Relaxed structures: CaMoS2Cl

Films of CaMoS2Cl with (100) faces were cut to different thicknesses. Each has the bulk's composition, and bare surfaces. Indices refer to the conventional cell of the ordered crystal (I-4m2). The in-plane lattice was held at the bulk's, and all atoms relaxed.

The (100) surface of CaMoS2Cl (I-4m2), 3.8 Å film, relaxed in LDA (VASP):
10
Lattice="3.8221 0 0 0 15.5812 0 0 0 14.908" pbc="T T F"
Cl 0 3.867 4.973
Ca 1.911 3.841 6.615
S 0 9.397 6.755
Mo 1.911 15.383 6.96
S 0 14.256 7.283
S 1.911 6.465 7.625
Mo 0 7.592 7.948
S 1.911 1.607 8.153
Ca 0 11.631 8.293
Cl 1.911 11.658 9.935

The (100) surface of CaMoS2Cl (I-4m2), 5.7 Å film, relaxed in LDA (VASP):
15
Lattice="3.8221 0 0 0 15.5812 0 0 0 16.8159" pbc="T T F"
S 0 14.872 5.097
Mo 1.911 15.297 6.195
S 0 9.908 6.527
Cl 0 2.295 6.592
Ca 0 12.669 6.642
Ca 1.911 2.294 8.408
S 1.911 7.566 8.408
Mo 0 8.806 8.408
Cl 1.911 11.98 8.408
S 1.911 15.085 8.408
Cl 0 2.295 10.223
Ca 0 12.669 10.174
S 0 9.908 10.289
Mo 1.911 15.297 10.621
S 0 14.872 11.719

The (100) surface of CaMoS2Cl (I-4m2), 7.6 Å film, relaxed in LDA (VASP):
20
Lattice="3.8221 0 0 0 15.5812 0 0 0 18.7239" pbc="T T F"
Cl 0 3.5 5.57
S 0 9.637 6.045
Ca 1.911 3.709 7.211
S 0 14.337 7.645
S 1.911 6.703 7.769
Mo 0 8.136 7.755
Ca 0 11.538 7.751
S 1.911 1.484 8.984
Mo 1.911 14.55 9.012
Cl 0 4.312 9.202
Cl 1.911 12.102 9.522
Mo 0 6.76 9.712
S 0 9.275 9.74
Mo 1.911 0.345 10.968
Ca 1.911 3.747 10.973
S 0 14.494 10.955
S 1.911 6.546 11.079
Ca 0 11.499 11.513
S 1.911 1.847 12.679
Cl 1.911 11.291 13.154
